Relaxed structures: amorphous Ta76Mo19Ni5

A learned potential made each cell by melting and quenching, and DFT then relaxed it at 0 K.

A cell of the glass, with its volume free (19 Mo, 5 Ni and 76 Ta atoms), relaxed in r2SCAN:
100
Lattice="12.0985 0 0 0 12.0985 0 0 0 12.0985" pbc="T T T"
Ta 2.949 0.715 0.154
Ta 9.039 0.884 0.182
Ta 11.912 5.614 0.227
Ta 6.071 0.164 0.279
Ta 4.61 7.269 0.45
Ta 3.699 10.125 0.387
Ta 1.514 8.246 0.489
Ta 8.278 10.174 0.597
Ta 7.601 7.544 0.968
Ta 10.64 8.264 1.05
Ta 9.482 3.518 1.062
Ta 0.835 11.172 1.056
Mo 11.938 1.572 1.228
Ta 4.667 2.748 1.292
Ta 2.401 5.322 1.361
Ta 6.908 4.971 1.48
Ta 5.742 9.602 2.14
Ta 10.393 11.021 2.07
Mo 7.231 2.367 2.438
Ta 2.208 2.28 2.586
Ta 11.902 3.896 2.557
Ta 9.582 5.958 2.594
Ta 0.432 6.774 2.714
Ta 7.632 11.798 2.653
Mo 2.88 10.712 2.845
Ta 4.858 0.475 2.95
Ta 3.122 7.819 2.869
Ta 4.505 5.008 2.951
Ta 9.836 1.494 3.161
Ta 0.535 9.58 3.219
Mo 6.192 7.254 3.349
Ta 8.327 8.877 3.361
Mo 0.178 0.226 3.868
Ta 2.132 4.801 4.283
Ta 10.723 8.17 4.337
Ni 2.53 0.858 4.536
Mo 4.658 2.641 4.553
Ta 6.675 4.955 4.556
Ni 4.412 9.286 4.58
Ta 9.515 11.128 4.647
Ta 9.149 3.636 4.655
Ta 11.452 5.483 4.867
Mo 6.648 10.392 4.93
Ta 7.3 1.15 5.14
Ta 0.034 2.774 5.184
Ta 4.009 6.762 5.327
Ta 1.357 7.758 5.362
Ta 2.153 10.569 5.366
Ta 8.905 6.415 5.475
Mo 4.629 11.894 5.607
Ta 6.436 7.82 6.099
Ta 11.545 10.231 6.148
Mo 10.386 1.181 6.231
Ni 0.885 0.565 6.344
Ni 6.564 3.253 6.32
Ta 2.553 2.366 6.477
Ta 8.877 8.904 6.534
Ta 4.44 4.486 6.592
Mo 1.146 4.825 6.79
Ta 10.29 4.365 7.225
Ta 11.437 7.241 7.174
Ta 4.071 8.956 7.166
Ta 8.782 11.6 7.319
Ta 7.395 5.435 7.521
Mo 8.368 2.41 7.571
Ta 6.126 11.019 7.632
Ta 4.918 1.657 7.672
Ta 3.033 11.392 7.812
Ta 2.196 6.789 8.03
Ta 1.153 9.307 8.138
Ta 0.102 2.663 8.417
Ta 12.078 11.909 8.456
Ta 6.905 8.511 8.748
Ta 10.309 9.583 8.739
Ta 2.935 4.015 8.907
Ta 9.453 6.672 8.882
Ta 4.811 6.473 8.956
Ta 6.011 3.837 9.077
Ta 2.399 1.316 9.388
Mo 12.048 5.115 9.422
Ta 9.894 1.116 9.461
Ta 7.08 1.266 9.707
Ta 8.944 3.877 9.802
Ta 3.391 8.746 9.953
Ta 4.665 11.518 10.041
Ta 7.943 10.928 10.08
Ta 11.929 7.717 10.266
Mo 1.736 10.789 10.519
Ta 7.048 6.124 10.598
Mo 4.578 2.171 10.656
Ta 2.265 6.142 10.768
Mo 8.951 8.454 10.797
Mo 0.14 0.937 10.962
Ni 11.079 3.178 11.115
Mo 6.069 9.176 11.243
Ta 10.891 10.645 11.234
Ta 4.569 4.714 11.45
Ta 1.731 3.263 11.5
Mo 9.454 5.834 11.646
Mo 7.042 3.106 11.715

A cell of the glass, with its volume free (19 Mo, 5 Ni and 76 Ta atoms), relaxed in r2SCAN:
100
Lattice="12.097 0 0 0 12.097 0 0 0 12.097" pbc="T T T"
Mo 4.65 11.063 0.019
Ta 6.098 8.624 0.176
Ta 9.181 9.233 0.357
Ta 2.406 4.143 0.624
Ta 10.558 11.821 0.625
Ta 7.524 11.234 0.888
Mo 1.095 1.564 1.133
Ta 10.522 2.597 1.248
Ta 5.125 4.302 1.176
Ta 0.965 6.555 1.28
Ta 8.191 6.756 1.334
Ta 12.093 9.407 1.279
Ta 5.991 1.339 1.569
Ta 2.975 9.026 1.576
Ta 7.887 3.871 1.733
Mo 5.186 7.283 1.943
Ta 3.223 0.071 1.969
Ta 10.52 5.306 1.995
Ni 0.978 11.241 2.471
Ta 8.747 1.218 2.601
Ta 5.246 10.375 2.626
Ta 9.56 10.572 2.828
Ta 0.664 3.611 2.879
Ta 10.406 7.908 2.939
Ta 3.659 2.899 3.027
Ta 2.987 5.796 3.061
Ta 7.281 8.568 3.267
Ta 11.567 0.889 3.373
Ta 6.14 5.67 3.617
Ta 1.221 7.957 3.738
Ta 6.533 2.818 3.963
Ta 9.814 3.488 4.013
Ta 7.357 11.74 4.111
Ta 4.743 0.554 4.262
Ta 2.793 10.503 4.342
Mo 11.898 5.538 4.389
Mo 2.029 1.208 4.475
Ta 8.819 6.205 4.513
Ta 4.236 8.081 4.5
Ta 11.68 10.043 4.487
Mo 10.059 12.006 5.249
Mo 2.038 3.985 5.362
Ta 8.882 9.228 5.369
Ta 11.881 2.573 5.73
Ta 4.385 5.328 5.72
Ta 5.9 10.218 5.671
Mo 8.656 1.911 5.763
Ta 11.204 7.582 5.895
Ta 4.245 2.577 6.047
Mo 2.245 6.839 6.019
Ta 6.545 7.298 6.085
Ta 7.157 4.364 6.186
Ni 6.189 1.106 6.325
Ta 0.647 11.766 6.294
Mo 1.516 9.216 6.373
Mo 3.696 11.841 6.803
Ta 9.868 4.132 6.985
Ta 8.176 11.66 7.075
Ta 0.336 5.465 7.249
Mo 9.099 6.89 7.333
Ta 2.009 1.588 7.554
Ta 4.373 9.168 7.609
Ta 10.613 10.035 7.614
Mo 10.46 1.108 7.792
Ta 7.631 9.166 7.924
Ta 2.768 4.257 7.998
Ni 5.96 11.649 8.203
Mo 5.448 4.667 8.309
Ta 7.679 2.19 8.422
Ta 4.687 2.061 8.836
Ta 12.084 3.207 8.754
Ta 2.873 7.084 8.762
Ta 12.048 7.831 8.799
Ta 7.871 5.185 8.931
Ta 1.756 9.924 8.914
Mo 0.359 0.023 9.117
Ta 5.731 7.395 9.287
Ta 10.613 5.564 9.44
Ta 3.642 11.798 9.584
Ni 9.602 3.094 9.681
Ta 9.029 11.519 9.926
Ta 8.796 7.832 10.129
Ta 6.334 10.057 10.119
Mo 1.94 2.4 10.339
Mo 1.292 5.608 10.293
Ta 4.037 4.462 10.471
Ni 3.842 9.132 10.514
Ta 11.333 9.956 10.566
Ta 6.375 0.586 10.685
Ta 11.325 1.379 10.813
Ta 6.578 3.246 10.98
Mo 1.458 8.369 11.181
Ta 6.462 5.947 11.403
Ta 9.129 4.822 11.559
Ta 11.913 4.148 11.745
Ta 1.635 11.381 11.717
Mo 8.555 1.629 11.811
Ta 10.96 7.175 11.797
Ta 3.914 1.837 11.864
Ta 3.58 6.746 11.905

A cell of the glass, with its volume free (19 Mo, 5 Ni and 76 Ta atoms), relaxed in r2SCAN:
100
Lattice="12.1148 0 0 0 12.1148 0 0 0 12.1148" pbc="T T T"
Ni 6.079 4.724 0.016
Ni 3.136 7.789 0.055
Ta 9.951 1.236 0.32
Ta 2.586 0.276 0.491
Ta 7.397 2.727 0.475
Ta 4.371 2.661 0.637
Ta 4.426 10.148 0.741
Ta 5.651 7.446 0.752
Ta 9.295 10.657 0.807
Ta 8.324 5.405 0.908
Ta 11.461 4.311 1.074
Mo 3.721 5.447 1.128
Ta 8.58 8.101 1.098
Ta 1.237 6.756 1.721
Ta 1.829 9.797 1.699
Ta 11.371 8.944 1.825
Ta 1.876 3.691 1.867
Ta 6.614 10.151 2.153
Ta 5.215 0.726 2.322
Ta 8.214 0.582 2.403
Mo 10.214 6.517 2.44
Ta 9.171 3.388 2.541
Ta 11.417 11.68 2.495
Ta 6.061 4.98 2.576
Mo 4.077 8.039 2.92
Ta 11.665 2.252 3
Ta 2.074 0.76 3.162
Mo 7.205 7.456 3.194
Mo 4.207 3.258 3.256
Ta 8.844 9.715 3.65
Mo 3.941 10.976 3.666
Ta 11.916 4.977 3.879
Ta 2.966 5.614 3.85
Mo 1.627 7.817 4.098
Ta 6.926 2.758 4.272
Ta 8.62 5.529 4.301
Ta 1.05 10.357 4.452
Mo 6.646 11.991 4.455
Ta 1.865 3.094 4.729
Ta 11.092 7.61 4.708
Ta 9.269 0.448 4.773
Mo 5.98 9.264 4.771
Ta 5.803 6.397 5.108
Ta 11.979 0.724 5.257
Ta 9.555 3.101 5.328
Ta 4.54 1.781 5.451
Ta 10.574 10.222 5.593
Ni 3.158 9.656 5.668
Mo 4.165 4.577 6.066
Ta 2.394 0.262 6.222
Mo 11.906 3.341 6.237
Ta 8.229 7.602 6.227
Ta 1.229 5.607 6.347
Ta 3.491 7.355 6.419
Ta 5.104 11.295 6.398
Mo 10.462 5.742 6.579
Ta 7.919 10.564 6.557
Ta 7.531 4.615 6.719
Ta 0.831 8.415 6.919
Ta 7.094 1.654 7.157
Mo 5.542 8.829 7.305
Ta 9.661 0.507 7.433
Ta 2.353 2.844 7.514
Ta 0.154 11.189 7.465
Ni 0.154 1.558 7.783
Mo 10.355 8.707 7.808
Ta 9.749 3.366 8.137
Mo 4.999 3.61 8.194
Ta 5.922 6.402 8.197
Ta 3.17 10.287 8.229
Ta 4.243 0.992 8.299
Ta 2.75 5.346 8.628
Ta 9.195 6.18 8.848
Ta 7.801 8.788 8.815
Ta 6.425 11.36 9.022
Ta 12.078 6.725 9.175
Mo 0.254 9.654 9.418
Ta 0.291 3.747 9.493
Mo 2.489 7.711 9.531
Ta 1.702 0.464 9.579
Ta 7.339 4.159 9.653
Ta 11.099 1.194 9.846
Ta 8.34 1.55 9.938
Ta 9.356 11.097 9.997
Ta 4.953 8.617 10.06
Mo 5.752 2.132 10.317
Ta 3.002 2.898 10.394
Ta 4.533 5.607 10.616
Ta 7.37 6.84 10.772
Ta 10.047 8.679 10.8
Mo 4.38 11.95 10.769
Ta 9.85 3.758 10.996
Ta 2.433 9.979 10.978
Ta 1.581 5.49 11.391
Ta 7.11 9.631 11.392
Ni 0.64 8.194 11.609
Ta 10.835 6.458 11.817
Ta 11.959 11.071 11.772
Ta 6.981 0.105 12.029
Ta 0.549 2.053 12.024

A cell of the glass, with its volume free (19 Mo, 5 Ni and 76 Ta atoms), relaxed in r2SCAN:
100
Lattice="12.1096 0 0 0 12.1096 0 0 0 12.1096" pbc="T T T"
Mo 2.81 4.862 0.217
Ta 6.693 10.775 0.24
Ta 5.054 3.337 0.564
Mo 9.206 9.36 0.642
Ta 10.534 4.946 0.742
Ta 7.163 1.3 0.821
Ta 10.217 1.907 1.326
Ta 1.748 9.222 1.306
Ta 11.501 11.128 1.398
Ta 4.041 0.17 1.491
Ta 5.845 6.331 1.507
Mo 11.314 8.022 1.48
Mo 7.605 3.827 1.705
Ta 8.819 6.743 1.74
Mo 1.152 5.964 1.825
Mo 4.822 9.186 1.798
Ta 1.257 0.895 2.018
Ta 8.822 11.44 2.267
Ta 3.034 3.057 2.644
Ta 0.193 3.455 2.554
Ta 7.452 8.894 2.564
Ta 3.399 7.067 2.76
Ta 5.592 2.183 3.131
Ta 6.003 11.327 3.347
Ta 9.656 3.766 3.549
Ta 8.137 1.458 3.631
Ta 5.072 5.04 3.711
Ta 10.485 9.433 3.67
Ta 0.906 10.973 3.736
Ta 10.956 0.932 3.814
Ta 11.141 6.013 3.799
Mo 7.58 5.893 3.904
Ta 1.032 7.909 3.966
Ta 3.336 9.743 4.143
Ta 3.596 0.526 4.282
Ta 1.909 5.006 4.404
Ta 5.688 8.187 4.479
Mo 1.471 1.949 4.863
Ta 8.281 10.824 4.956
Ta 8.724 7.793 5.139
Ta 7.163 3.588 5.265
Ni 3.415 7.174 5.258
Ta 4.056 3.303 5.401
Ta 11.734 3.585 5.49
Ta 6.162 1.169 5.84
Mo 9.558 1.796 6.049
Ni 10.967 7.363 6.032
Mo 0.323 9.333 6.049
Mo 11.034 11.732 6.11
Ta 9.39 4.877 6.256
Ta 1.991 11.354 6.299
Ta 4.96 10.823 6.362
Ta 6.604 6.149 6.544
Ta 1.122 6.418 6.569
Ni 4.934 8.128 7
Ni 0.376 1.322 7.109
Ta 3.399 1.395 7.101
Ta 7.225 9.027 7.104
Ta 9.999 9.686 7.189
Mo 3.705 5.734 7.311
Ta 2.47 8.706 7.44
Ta 1.765 3.786 7.475
Ta 7.894 11.66 7.541
Ni 11.369 5.389 7.598
Ta 5.422 3.7 7.82
Ta 8.123 2.285 8.101
Ta 9.253 7.194 8.064
Ta 11.067 2.917 8.377
Mo 5.485 0.93 8.514
Ta 0.485 10.879 8.647
Ta 11.862 7.953 8.789
Ta 8.077 4.836 8.869
Ta 3.297 11.007 8.945
Ta 10.173 0.251 9.032
Mo 6.79 7.21 9.077
Ta 1.685 1.377 9.333
Ta 4.306 7.956 9.42
Ta 5.921 10.25 9.382
Ta 2.108 6.027 9.516
Mo 3.551 3.349 9.834
Ta 8.611 9.794 9.844
Ta 10.746 5.249 9.939
Ta 7.488 0.39 10.184
Ta 1.863 8.917 10.317
Ta 6.521 3.004 10.407
Ta 5.134 5.481 10.531
Ta 9.403 2.68 10.826
Ta 4.666 0.664 10.976
Ta 9.523 7.318 11.044
Ta 11.413 9.801 11.027
Ta 0.428 3.729 11.058
Mo 11.817 1.025 11.153
Ta 0.4 6.857 11.54
Mo 4.133 9.984 11.543
Ta 1.833 11.533 11.506
Mo 7.829 5.16 11.622
Ta 6.607 8.074 11.628
Mo 9.459 11.873 11.752
Ta 2.423 2.168 12.046
Ta 3.505 7.325 12.053

A cell of the glass, with its volume free (19 Mo, 5 Ni and 76 Ta atoms), relaxed in r2SCAN:
100
Lattice="12.0991 0 0 0 12.0991 0 0 0 12.0991" pbc="T T T"
Ta 9.773 0.676 0.055
Mo 2.102 0.066 0.218
Mo 9.007 10.083 0.321
Ni 9.729 5.327 0.445
Ta 5.224 5.878 0.367
Ta 7.786 7.427 0.369
Ni 5.464 3.448 0.658
Ta 11.878 10.827 0.83
Ta 2.655 4.936 0.962
Ta 4.967 8.712 1.148
Ta 0.104 1.705 1.235
Ni 7.379 4.868 1.525
Ta 2.233 9.588 1.682
Ta 9.209 2.876 1.76
Ta 11.998 4.33 1.848
Mo 4.604 11.538 1.897
Ta 7.853 12.047 1.94
Ta 3.088 2.348 1.96
Ta 0.463 7.179 2.117
Ta 9.928 8.972 2.424
Ta 6.189 2.046 2.535
Mo 3.459 7.047 2.558
Ta 7.106 9.411 2.642
Ta 9.613 6.078 2.717
Mo 6.347 6.888 2.89
Ta 1.768 11.957 2.887
Ta 10.702 0.177 2.978
Ta 4.898 4.495 3.103
Mo 0.074 10 3.683
Ta 2.144 5.162 3.84
Ta 4.226 9.682 3.89
Ta 1.143 2.337 4.05
Mo 10.684 3.2 3.973
Ta 7.802 4.199 3.971
Mo 6.364 11.798 4.183
Ta 3.91 1.113 4.251
Ta 8.564 1.344 4.308
Ni 11.927 5.604 4.308
Ta 8.953 10.605 4.637
Ta 10.789 7.773 4.691
Ta 1.658 7.96 4.698
Ta 7.939 7.437 4.954
Ta 4.625 6.545 5.146
Ta 6.185 2.415 5.453
Ta 1.969 10.853 5.55
Mo 11.595 0.762 5.565
Ta 9.751 5.236 5.582
Mo 6.358 9.513 5.593
Ta 3.463 3.725 5.747
Ta 11.255 9.834 6.216
Ta 0.274 3.784 6.268
Ta 4.792 11.599 6.325
Ta 9.151 2.603 6.528
Ta 7.001 5.045 6.472
Mo 3.87 8.795 6.523
Ta 2.114 1.288 6.676
Ta 7.385 0.198 7.02
Ta 2.233 5.99 7.125
Ta 11.603 6.633 7.172
Ta 8.458 9.579 7.219
Mo 8.999 7.027 7.521
Ta 1.296 8.807 7.539
Mo 4.532 1.961 7.571
Ta 6.3 7.566 7.617
Ta 10.021 11.988 7.582
Ta 4.76 5.141 8.024
Ta 0.5 11.463 8.072
Ta 3.198 10.887 8.326
Ta 11.872 2.107 8.395
Mo 2.428 3.406 8.399
Ta 9.481 4.377 8.429
Ta 6.804 3.006 8.5
Mo 5.884 9.991 8.633
Mo 10.844 8.995 8.859
Ta 0.238 4.669 9.101
Ta 3.421 8.088 9.05
Ta 9.074 1.768 9.443
Ta 5.635 0.374 9.513
Mo 7.124 5.852 9.51
Mo 2.552 0.871 9.724
Ta 0.753 7.224 9.71
Ta 8.339 11.311 9.764
Ta 8.242 8.557 9.882
Ta 2.988 5.463 10.194
Ta 10.002 6.289 10.167
Ta 4.664 3.266 10.372
Ta 1.237 9.92 10.442
Ni 10.658 10.624 10.525
Ta 11.944 0.604 10.616
Ta 5.546 7.878 10.586
Ta 3.91 10.328 11.115
Ta 1.628 2.927 11.165
Ta 10.77 3.345 11.213
Ta 7.905 4.162 11.167
Ta 7.172 1.549 11.683
Ta 6.532 10.511 11.736
Mo 0.315 5.701 11.764
Ta 2.627 7.622 11.919
Ta 10.955 8.206 11.875
Ta 4.495 1.043 11.99

A cell of the glass, with its volume free (19 Mo, 5 Ni and 76 Ta atoms), relaxed in r2SCAN:
100
Lattice="12.0994 0 0 0 12.0994 0 0 0 12.0994" pbc="T T T"
Ta 2.188 9.973 0.048
Ta 7.355 7.56 0.15
Ta 10.188 0.101 0.299
Ta 7.932 4.611 0.41
Mo 3.17 5.105 0.446
Ta 4.068 7.635 0.446
Ta 10.352 6.866 0.822
Mo 5.453 9.757 0.893
Ta 3.219 2.509 1.027
Ta 1.218 7.443 1.238
Ta 1.209 0.058 1.344
Mo 0.762 4.78 1.298
Ta 4.223 12.087 1.288
Ta 6.346 2.231 1.532
Ta 11.751 9.791 1.67
Ta 7.508 11.816 1.737
Ta 9.189 2.188 1.903
Ta 5.447 5.058 1.92
Ta 8.86 9.297 2.022
Ta 0.182 2.384 2.312
Mo 10.186 4.628 2.364
Ta 7.992 6.473 2.672
Ta 2.916 10.015 2.78
Mo 10.232 11.977 2.944
Ta 3.257 6.919 3.049
Ta 5.984 8.399 3.046
Ta 2.921 4.188 3.301
Mo 10.726 7.501 3.253
Ta 7.626 3.904 3.642
Ta 5.335 11.436 3.72
Ta 2.933 1.07 3.792
Ta 5.16 2.603 3.842
Ta 0.29 5.434 3.776
Ta 0.559 12.004 4.209
Ta 7.72 1.236 4.283
Ta 1.18 8.639 4.322
Ta 8.105 10.669 4.341
Ta 10.479 2.596 4.468
Ta 10.678 9.82 4.475
Ta 5.232 5.701 4.725
Ta 9.591 5.523 4.926
Ta 1.195 2.967 5.034
Ta 8.18 7.975 5.033
Ta 4.177 8.311 5.269
Ni 10.192 12.074 5.523
Ta 2.195 5.927 5.641
Ta 3.064 10.75 5.611
Mo 11.443 7.622 6.013
Ta 3.786 3.425 6.068
Ta 6.208 10.306 6.126
Mo 5.063 0.68 6.287
Ta 6.59 2.718 6.435
Ta 11.666 4.721 6.416
Ta 7.235 5.444 6.581
Ta 2.277 0.982 6.73
Ta 0.306 10.673 6.704
Mo 11.612 1.795 6.843
Ta 9.254 3.274 6.887
Ta 8.357 0.394 7.028
Ta 9.126 9.71 7.013
Ta 1.884 8.424 7.118
Mo 6.616 7.93 7.358
Ta 4.064 6.561 7.605
Ta 9.568 6.436 7.7
Ta 1.786 3.794 7.926
Mo 4.242 9.499 7.908
Ni 10.743 11.739 8.011
Mo 5.509 4.195 8.294
Ta 0.618 6.399 8.455
Ta 11.15 8.872 8.749
Ni 4.153 11.953 8.663
Ta 3.984 2.211 8.806
Mo 6.556 10.656 8.755
Ta 0.871 1.25 8.988
Mo 1.934 10.542 9.034
Ta 6.813 1.373 9.065
Ta 11.275 3.952 9.082
Ta 8.37 3.856 9.531
Ta 8.305 8.494 9.492
Ta 6.946 6.015 9.553
Ta 10.086 1.593 9.661
Ta 9.147 11.197 9.675
Ta 3.589 5.399 9.966
Ta 2.566 8.006 9.958
Ta 5.462 8.144 10.028
Ta 9.958 6.318 10.374
Ni 2.481 3.199 10.605
Mo 4.285 10.352 10.638
Ta 12.029 11.218 10.668
Ta 2.73 0.509 10.965
Ta 0.652 5.475 11.004
Mo 0.145 8.298 11.019
Ta 5.531 3.376 11.127
Mo 5.499 0.654 11.165
Ta 7.319 10.502 11.396
Mo 8.031 1.758 11.536
Mo 9.915 9.227 11.527
Ta 0.434 2.104 11.554
Ni 5.579 5.847 11.6
Ta 10.411 3.661 11.823
